Relaxed structures from a DFT study of the ligand transfer F* + HI → I* + HF, which hands I to a top Zr atom (originally bonded to 5 F and 3 O) on fluorinated monoclinic ZrO2(-111), with 18.0 F per nm²

They can include metastable forms and reference structures, such as a clean host or a free molecule. Learned potentials proposed many of the starting structures, and made any amorphous part.

A slab (F48HIO48Zr36), relaxed in r2SCAN+rVV10 with the first 48 atoms held:
134
Lattice="11.9703 0 0 -4.9808 11.1149 0 0 0 25" pbc="T T F"
F 9.416 1.998 6.005
F 3.769 5.708 6.004
F -1.879 9.416 6
F 6.556 1.361 6.582
F 0.907 5.067 6.582
F 7.224 8.771 6.582
F 2.499 2.951 6.812
F 8.819 6.657 6.812
F 3.168 10.36 6.813
F -0.054 2.424 6.918
F 6.268 6.127 6.92
F 0.618 9.832 6.919
F 1.662 0.015 7.116
F 7.983 3.722 7.116
F 2.332 7.427 7.116
F 10.669 0.321 7.457
F 5.018 4.027 7.457
F -0.633 7.733 7.457
Zr 9.733 2.516 7.792
Zr 4.082 6.221 7.793
Zr -1.568 9.925 7.79
O 4.276 0.652 7.855
O -1.375 4.358 7.854
O 4.945 8.062 7.856
Zr 6.382 0.217 8.083
Zr 0.73 3.923 8.081
Zr 7.05 7.628 8.082
Zr 3.832 2.529 8.253
Zr -1.818 6.235 8.253
Zr 4.502 9.94 8.254
F 8.421 0.907 8.529
F 2.77 4.612 8.528
F -2.88 8.319 8.529
Zr 0.496 0.382 8.725
Zr 6.815 4.087 8.724
Zr 1.165 7.793 8.724
F 1.828 2.098 8.913
F 8.149 5.802 8.914
F 2.499 9.507 8.915
O 5.924 2.207 8.965
O 0.273 5.912 8.964
O 6.593 9.617 8.966
O -0.662 2.122 9.224
O 5.658 5.827 9.225
O 0.008 9.533 9.225
O 8.57 3.279 9.473
O 2.92 6.984 9.473
O -2.73 10.69 9.473
O 3.852 2.962 10.197
O -1.798 6.673 10.195
O 4.522 10.374 10.209
O 6.663 0.243 10.525
O 1.004 3.944 10.507
O 7.322 7.657 10.515
O 0.222 0.289 10.842
O 6.545 3.99 10.84
O 0.894 7.701 10.839
Zr 5.556 2.02 11.127
Zr -0.093 5.724 11.123
Zr 6.222 9.433 11.14
O 4.252 0.463 11.309
Zr -0.284 2.362 11.336
O -1.402 4.167 11.3
Zr 6.035 6.068 11.334
O 4.921 7.872 11.319
Zr 0.389 9.774 11.339
Zr 8.61 3.543 11.539
Zr 2.954 7.241 11.543
Zr -2.693 10.952 11.543
O 9.722 1.736 11.567
O 4.069 5.44 11.556
O -1.576 9.148 11.566
Zr 2.769 3.883 11.745
Zr -2.878 7.589 11.744
Zr 8.43 0.172 11.771
O 1.78 1.908 12.031
O 8.096 5.615 12.025
O 2.455 9.312 12.038
O 7.325 1.956 12.384
O 1.664 5.66 12.36
O -3.976 9.371 12.37
O 4.476 2.939 12.676
O -1.174 6.632 12.677
O 5.143 10.339 12.72
O -0.245 2.647 13.4
O 6.059 6.314 13.402
O 0.428 10.044 13.403
O 2.66 0.084 13.662
O 8.982 3.799 13.651
O 3.317 7.457 13.655
O 2.401 3.701 13.898
O -3.245 7.394 13.89
O 3.066 11.092 13.929
F 0.174 0.121 13.951
F 6.499 3.807 13.965
F 0.84 7.512 13.963
Zr 1.511 1.827 14.14
Zr 7.83 5.53 14.138
Zr 2.181 9.218 14.142
F 6.248 8.665 14.349
F 5.54 1.297 14.352
F -0.098 4.99 14.361
Zr 4.487 3.372 14.627
Zr -1.159 7.064 14.623
Zr 7.601 1.987 14.742
Zr 5.185 10.775 14.679
Zr 1.95 5.691 14.791
Zr -3.679 9.385 14.78
O 9.7 1.552 14.942
O 4.05 5.251 15.025
O -1.569 8.952 14.978
Zr -1.413 3.391 15.096
Zr 4.912 7.088 15.096
Zr -0.733 10.802 15.106
F 3.291 1.881 15.43
F -2.354 5.573 15.43
F 3.998 9.225 15.375
F 0.329 2.157 15.753
F 6.671 5.892 15.755
F 1.027 9.595 15.76
F 8.404 3.436 15.965
F 2.738 7.173 15.976
F 6.652 10.293 16.021
F -2.844 10.843 15.987
F 5.807 2.988 16.072
F 0.185 6.654 16.066
F 7.348 0.883 16.273
F 1.777 4.53 16.285
F 8.181 8.202 16.272
F 4.586 0.207 16.89
F -1.09 3.881 16.89
F 5.245 7.609 16.886
I 9.445 0.062 18.179
H 5.83 10.451 18.652

A slab (F48HIO48Zr36), relaxed in r2SCAN+rVV10 with the first 48 atoms held:
134
Lattice="11.9703 0 0 -4.9808 11.1149 0 0 0 25" pbc="T T F"
F 9.416 1.998 6.005
F 3.769 5.708 6.004
F -1.879 9.416 6
F 6.556 1.361 6.582
F 0.907 5.067 6.582
F 7.224 8.771 6.582
F 2.499 2.951 6.812
F 8.819 6.657 6.812
F 3.168 10.36 6.813
F -0.054 2.424 6.918
F 6.268 6.127 6.92
F 0.618 9.832 6.919
F 1.662 0.015 7.116
F 7.983 3.722 7.116
F 2.332 7.427 7.116
F 10.669 0.321 7.457
F 5.018 4.027 7.457
F -0.633 7.733 7.457
Zr 9.733 2.516 7.792
Zr 4.082 6.221 7.793
Zr -1.568 9.925 7.79
O 4.276 0.652 7.855
O -1.375 4.358 7.854
O 4.945 8.062 7.856
Zr 6.382 0.217 8.083
Zr 0.73 3.923 8.081
Zr 7.05 7.628 8.082
Zr 3.832 2.529 8.253
Zr -1.818 6.235 8.253
Zr 4.502 9.94 8.254
F 8.421 0.907 8.529
F 2.77 4.612 8.528
F -2.88 8.319 8.529
Zr 0.496 0.382 8.725
Zr 6.815 4.087 8.724
Zr 1.165 7.793 8.724
F 1.828 2.098 8.913
F 8.149 5.802 8.914
F 2.499 9.507 8.915
O 5.924 2.207 8.965
O 0.273 5.912 8.964
O 6.593 9.617 8.966
O -0.662 2.122 9.224
O 5.658 5.827 9.225
O 0.008 9.533 9.225
O 8.57 3.279 9.473
O 2.92 6.984 9.473
O -2.73 10.69 9.473
O 3.852 2.963 10.197
O -1.798 6.672 10.197
O 4.522 10.374 10.206
O 6.661 0.242 10.522
O 1.004 3.945 10.509
O 7.323 7.655 10.514
O 0.223 0.288 10.841
O 6.544 3.99 10.839
O 0.893 7.7 10.838
Zr 5.556 2.02 11.127
Zr -0.093 5.724 11.124
Zr 6.226 9.432 11.136
O 4.252 0.462 11.311
Zr -0.285 2.362 11.336
O -1.401 4.166 11.302
Zr 6.035 6.068 11.335
O 4.921 7.872 11.317
Zr 0.389 9.773 11.339
Zr 8.609 3.542 11.54
Zr 2.955 7.244 11.543
Zr -2.693 10.951 11.544
O 9.72 1.736 11.565
O 4.069 5.441 11.558
O -1.577 9.147 11.566
Zr 2.769 3.884 11.746
Zr -2.879 7.589 11.746
Zr 8.427 0.172 11.763
O 1.78 1.908 12.031
O 8.095 5.615 12.026
O 2.452 9.312 12.038
O 7.323 1.956 12.381
O 1.667 5.663 12.363
O -3.977 9.371 12.369
O 4.476 2.942 12.676
O -1.174 6.633 12.679
O 5.148 10.341 12.712
O -0.248 2.637 13.399
O 6.058 6.313 13.403
O 0.423 10.037 13.406
O 2.662 0.086 13.662
O 8.984 3.801 13.653
O 3.326 7.474 13.658
O 2.399 3.7 13.898
O -3.248 7.393 13.891
O 3.067 11.089 13.914
F 0.177 0.111 13.964
F 6.498 3.803 13.968
F 0.843 7.507 13.967
Zr 1.509 1.826 14.14
Zr 7.828 5.528 14.139
Zr 2.18 9.219 14.148
F 5.536 1.292 14.342
F 6.235 8.666 14.347
F -0.099 4.981 14.36
Zr 4.487 3.368 14.626
Zr -1.16 7.062 14.625
Zr 7.595 1.976 14.75
Zr 5.178 10.772 14.664
Zr 1.946 5.684 14.794
Zr -3.688 9.38 14.79
O 9.698 1.546 14.943
O 4.048 5.248 15.024
O -1.58 8.947 14.985
Zr -1.417 3.386 15.099
Zr 4.908 7.087 15.099
Zr -0.736 10.797 15.104
F 3.287 1.881 15.43
F -2.357 5.573 15.432
F 3.986 9.253 15.409
F 0.33 2.162 15.753
F 6.667 5.884 15.756
F 1.011 9.58 15.761
F 8.403 3.425 15.971
F 2.738 7.17 15.975
F 6.623 10.287 16.032
F -2.854 10.841 15.989
F 5.814 2.964 16.068
F 0.183 6.647 16.066
F 7.351 0.842 16.253
F 1.774 4.524 16.287
F 8.161 8.195 16.276
F 4.588 0.213 16.884
F -1.091 3.892 16.889
F 5.244 7.61 16.885
I 9.793 0.148 18.33
H 8.425 0.969 18.582

A slab (F48HIO48Zr36), relaxed in r2SCAN+rVV10 with the first 48 atoms held:
134
Lattice="11.9703 0 0 -4.9808 11.1149 0 0 0 25" pbc="T T F"
F 9.416 1.998 6.005
F 3.769 5.708 6.004
F -1.879 9.416 6
F 6.556 1.361 6.582
F 0.907 5.067 6.582
F 7.224 8.771 6.582
F 2.499 2.951 6.812
F 8.819 6.657 6.812
F 3.168 10.36 6.813
F -0.054 2.424 6.918
F 6.268 6.127 6.92
F 0.618 9.832 6.919
F 1.662 0.015 7.116
F 7.983 3.722 7.116
F 2.332 7.427 7.116
F 10.669 0.321 7.457
F 5.018 4.027 7.457
F -0.633 7.733 7.457
Zr 9.733 2.516 7.792
Zr 4.082 6.221 7.793
Zr -1.568 9.925 7.79
O 4.276 0.652 7.855
O -1.375 4.358 7.854
O 4.945 8.062 7.856
Zr 6.382 0.217 8.083
Zr 0.73 3.923 8.081
Zr 7.05 7.628 8.082
Zr 3.832 2.529 8.253
Zr -1.818 6.235 8.253
Zr 4.502 9.94 8.254
F 8.421 0.907 8.529
F 2.77 4.612 8.528
F -2.88 8.319 8.529
Zr 0.496 0.382 8.725
Zr 6.815 4.087 8.724
Zr 1.165 7.793 8.724
F 1.828 2.098 8.913
F 8.149 5.802 8.914
F 2.499 9.507 8.915
O 5.924 2.207 8.965
O 0.273 5.912 8.964
O 6.593 9.617 8.966
O -0.662 2.122 9.224
O 5.658 5.827 9.225
O 0.008 9.533 9.225
O 8.57 3.279 9.473
O 2.92 6.984 9.473
O -2.73 10.69 9.473
O 3.853 2.967 10.195
O -1.798 6.669 10.206
O 4.522 10.372 10.198
O 6.655 0.24 10.51
O 1.003 3.951 10.513
O 7.33 7.653 10.523
O 0.224 0.285 10.84
O 6.544 3.995 10.839
O 0.892 7.699 10.841
Zr 5.558 2.019 11.124
Zr -0.096 5.727 11.135
Zr 6.225 9.43 11.128
O 4.249 0.462 11.302
Zr -0.285 2.363 11.333
O -1.399 4.167 11.316
Zr 6.039 6.068 11.34
O 4.921 7.873 11.312
Zr 0.385 9.772 11.337
Zr 8.605 3.538 11.543
Zr 2.957 7.247 11.544
Zr -2.691 10.953 11.54
O 9.719 1.736 11.557
O 4.074 5.443 11.566
O -1.58 9.146 11.567
Zr 8.42 0.179 11.748
Zr 2.773 3.884 11.743
Zr -2.874 7.581 11.765
O 1.775 1.911 12.024
O 8.103 5.607 12.037
O 2.45 9.318 12.033
O 7.317 1.957 12.364
O 1.673 5.665 12.368
O -3.976 9.366 12.384
O 4.476 2.928 12.677
O -1.176 6.633 12.712
O 5.147 10.352 12.678
O -0.263 2.61 13.401
O 6.077 6.337 13.404
O 0.424 10.055 13.401
O 2.662 0.097 13.654
O 8.974 3.766 13.657
O 3.326 7.49 13.664
O 2.404 3.69 13.886
O -3.252 7.384 13.915
O 3.07 11.109 13.899
F 0.18 0.101 13.97
F 6.493 3.805 13.964
F 0.842 7.528 13.95
Zr 1.508 1.826 14.137
Zr 7.831 5.515 14.147
Zr 2.177 9.236 14.141
F -0.08 4.963 14.348
F 6.205 8.704 14.345
F 5.549 1.281 14.36
Zr 4.491 3.357 14.624
Zr 5.158 10.779 14.628
Zr -1.14 7.066 14.665
Zr -3.701 9.387 14.745
Zr 7.597 1.982 14.795
Zr 1.97 5.68 14.778
O -1.6 8.956 14.934
O 9.699 1.545 15.025
O 4.079 5.244 14.978
Zr -1.411 3.384 15.096
Zr 4.916 7.095 15.107
Zr -0.747 10.798 15.1
F 3.291 1.869 15.431
F -2.332 5.543 15.403
F 3.959 9.29 15.43
F 0.348 2.181 15.755
F 6.666 5.88 15.761
F 0.994 9.561 15.755
F 8.389 3.465 15.976
F 0.322 6.589 16.021
F 2.804 7.134 15.991
F -2.888 10.829 15.974
F 5.836 2.943 16.064
F 6.482 10.38 16.071
F 7.424 0.817 16.285
F 1.856 4.492 16.265
F 8.025 8.256 16.252
F 4.571 0.194 16.886
F -1.074 3.905 16.883
F 5.259 7.624 16.888
I -1.474 7.53 18.294
H -2.883 8.262 18.59

A slab (F47IO48Zr36), relaxed in r2SCAN+rVV10 with the first 48 atoms held:
132
Lattice="11.9703 0 0 -4.9808 11.1149 0 0 0 25" pbc="T T F"
F 9.416 1.998 6.005
F 3.769 5.708 6.004
F -1.879 9.416 6
F 6.556 1.361 6.582
F 0.907 5.067 6.582
F 7.224 8.771 6.582
F 2.499 2.951 6.812
F 8.819 6.657 6.812
F 3.168 10.36 6.813
F -0.054 2.424 6.918
F 6.268 6.127 6.92
F 0.618 9.832 6.919
F 1.662 0.015 7.116
F 7.983 3.722 7.116
F 2.332 7.427 7.116
F 10.669 0.321 7.457
F 5.018 4.027 7.457
F -0.633 7.733 7.457
Zr 9.733 2.516 7.792
Zr 4.082 6.221 7.793
Zr -1.568 9.925 7.79
O 4.276 0.652 7.855
O -1.375 4.358 7.854
O 4.945 8.062 7.856
Zr 6.382 0.217 8.083
Zr 0.73 3.923 8.081
Zr 7.05 7.628 8.082
Zr 3.832 2.529 8.253
Zr -1.818 6.235 8.253
Zr 4.502 9.94 8.254
F 8.421 0.907 8.529
F 2.77 4.612 8.528
F -2.88 8.319 8.529
Zr 0.496 0.382 8.725
Zr 6.815 4.087 8.724
Zr 1.165 7.793 8.724
F 1.828 2.098 8.913
F 8.149 5.802 8.914
F 2.499 9.507 8.915
O 5.924 2.207 8.965
O 0.273 5.912 8.964
O 6.593 9.617 8.966
O -0.662 2.122 9.224
O 5.658 5.827 9.225
O 0.008 9.533 9.225
O 8.57 3.279 9.473
O 2.92 6.984 9.473
O -2.73 10.69 9.473
O 3.859 2.956 10.201
O -1.8 6.678 10.193
O 4.519 10.376 10.215
O 6.674 0.245 10.541
O 1.006 3.941 10.503
O 7.314 7.665 10.518
O 0.22 0.292 10.844
O 6.547 3.988 10.841
O 0.894 7.698 10.839
Zr 5.564 2.014 11.128
Zr -0.096 5.725 11.122
Zr 6.209 9.442 11.162
O 4.258 0.461 11.304
Zr -0.277 2.363 11.333
O -1.403 4.172 11.296
Zr 6.035 6.072 11.331
O 4.913 7.869 11.324
Zr 0.393 9.773 11.336
Zr 8.615 3.55 11.53
Zr 2.953 7.229 11.543
Zr -2.694 10.952 11.54
O 9.727 1.743 11.56
O 4.074 5.427 11.559
O -1.576 9.151 11.561
Zr 2.771 3.871 11.748
Zr -2.883 7.602 11.741
Zr 8.448 0.17 11.791
O 1.795 1.901 12.027
O 8.095 5.629 12.015
O 2.455 9.3 12.051
O 7.343 1.963 12.404
O 1.661 5.642 12.352
O -3.982 9.385 12.369
O 4.495 2.915 12.693
O -1.186 6.638 12.674
O 5.117 10.328 12.75
O -0.187 2.697 13.377
O 6.063 6.335 13.4
O 0.408 10.024 13.396
O 8.959 3.817 13.64
O 2.665 0.09 13.655
O 3.29 7.394 13.657
O 2.436 3.691 13.898
O -3.249 7.418 13.896
F 0.838 7.498 13.942
F 0.158 0.123 14.006
F 6.507 3.828 13.951
O 3.018 11.093 13.952
Zr 1.521 1.826 14.143
Zr 7.836 5.561 14.125
Zr 2.174 9.196 14.139
F -0.088 5.013 14.338
F 5.617 1.255 14.379
F 6.262 8.682 14.391
Zr 4.532 3.349 14.633
Zr -1.152 7.092 14.619
O 9.745 1.626 14.686
Zr 7.668 2.029 14.691
Zr 1.972 5.68 14.768
Zr -3.713 9.405 14.816
Zr 5.132 10.807 14.75
O 4.084 5.216 15.046
O -1.609 8.964 15.012
Zr -1.378 3.436 15.071
Zr 4.917 7.075 15.103
Zr -0.738 10.791 15.08
F 4.01 9.131 15.301
F 3.326 1.873 15.427
F -2.333 5.586 15.411
F 0.311 2.161 15.737
F 0.967 9.516 15.734
F 6.689 5.887 15.755
F 8.473 3.453 15.943
F 5.955 2.89 16.033
F 2.743 7.131 15.988
F -2.887 10.889 15.979
F 0.176 6.662 16.057
F 6.534 10.352 16.114
F 1.763 4.518 16.26
F 8.132 8.237 16.306
F 4.625 0.214 16.855
F -1.074 3.875 16.879
F 5.239 7.578 16.895
I 8.162 0.471 17.141

A slab (F47IO48Zr36), relaxed in r2SCAN+rVV10 with the first 48 atoms held:
132
Lattice="11.9703 0 0 -4.9808 11.1149 0 0 0 25" pbc="T T F"
F 9.416 1.998 6.005
F 3.769 5.708 6.004
F -1.879 9.416 6
F 6.556 1.361 6.582
F 0.907 5.067 6.582
F 7.224 8.771 6.582
F 2.499 2.951 6.812
F 8.819 6.657 6.812
F 3.168 10.36 6.813
F -0.054 2.424 6.918
F 6.268 6.127 6.92
F 0.618 9.832 6.919
F 1.662 0.015 7.116
F 7.983 3.722 7.116
F 2.332 7.427 7.116
F 10.669 0.321 7.457
F 5.018 4.027 7.457
F -0.633 7.733 7.457
Zr 9.733 2.516 7.792
Zr 4.082 6.221 7.793
Zr -1.568 9.925 7.79
O 4.276 0.652 7.855
O -1.375 4.358 7.854
O 4.945 8.062 7.856
Zr 6.382 0.217 8.083
Zr 0.73 3.923 8.081
Zr 7.05 7.628 8.082
Zr 3.832 2.529 8.253
Zr -1.818 6.235 8.253
Zr 4.502 9.94 8.254
F 8.421 0.907 8.529
F 2.77 4.612 8.528
F -2.88 8.319 8.529
Zr 0.496 0.382 8.725
Zr 6.815 4.087 8.724
Zr 1.165 7.793 8.724
F 1.828 2.098 8.913
F 8.149 5.802 8.914
F 2.499 9.507 8.915
O 5.924 2.207 8.965
O 0.273 5.912 8.964
O 6.593 9.617 8.966
O -0.662 2.122 9.224
O 5.658 5.827 9.225
O 0.008 9.533 9.225
O 8.57 3.279 9.473
O 2.92 6.984 9.473
O -2.73 10.69 9.473
O 3.852 2.967 10.196
O -1.801 6.672 10.201
O 4.521 10.372 10.201
O 6.656 0.242 10.514
O 1.006 3.948 10.51
O 7.328 7.649 10.52
O 0.224 0.286 10.842
O 6.544 3.994 10.84
O 0.894 7.701 10.838
Zr 5.555 2.02 11.124
Zr -0.093 5.726 11.122
Zr 6.228 9.43 11.13
O 4.25 0.46 11.305
Zr -0.29 2.364 11.339
O -1.397 4.167 11.298
Zr 6.04 6.066 11.346
O 4.924 7.872 11.314
Zr 0.385 9.771 11.338
Zr 8.609 3.544 11.542
Zr 2.958 7.249 11.543
Zr -2.693 10.946 11.543
O 9.718 1.735 11.559
O 4.073 5.443 11.571
O -1.581 9.142 11.57
Zr 8.42 0.177 11.748
Zr 2.768 3.886 11.742
Zr -2.883 7.579 11.761
O 1.773 1.912 12.029
O 8.102 5.608 12.045
O 2.45 9.319 12.035
O 7.318 1.959 12.372
O 1.669 5.667 12.365
O -3.98 9.363 12.378
O 4.465 2.927 12.674
O -1.169 6.631 12.686
O 5.149 10.352 12.687
O -0.271 2.614 13.411
O 6.082 6.332 13.412
O 0.417 10.031 13.405
O 9.019 3.785 13.641
O 2.669 0.09 13.651
O 3.337 7.494 13.655
O 2.397 3.701 13.896
F 6.484 3.81 13.936
O -3.246 7.384 13.922
O 3.069 11.107 13.902
F 0.182 0.104 13.978
F 0.852 7.516 13.958
Zr 1.512 1.824 14.132
Zr 2.184 9.231 14.149
Zr 7.836 5.501 14.17
F 5.543 1.28 14.341
F -0.08 4.971 14.39
F 6.224 8.7 14.358
Zr 4.481 3.374 14.615
Zr -1.147 7.079 14.624
Zr 5.16 10.8 14.629
Zr 7.575 1.985 14.769
Zr 1.961 5.696 14.784
Zr -3.707 9.383 14.8
O 9.678 1.571 15.019
O 4.059 5.26 14.997
O -1.602 8.956 15.011
Zr -1.422 3.39 15.125
Zr 4.917 7.102 15.1
Zr -0.747 10.801 15.097
F 3.293 1.88 15.422
F -2.311 5.562 15.425
F 3.977 9.297 15.421
F 0.361 2.223 15.744
F 6.662 5.898 15.767
F 1.015 9.599 15.757
F 8.28 3.57 15.876
F 2.748 7.187 15.963
F -2.913 10.875 15.965
F 5.81 2.945 16.05
F 0.196 6.673 16.063
F 6.489 10.369 16.071
F 7.417 0.851 16.279
F 1.822 4.553 16.292
F 8.089 8.242 16.302
F 4.555 0.2 16.883
F 5.228 7.614 16.888
I -1.219 3.759 17.868
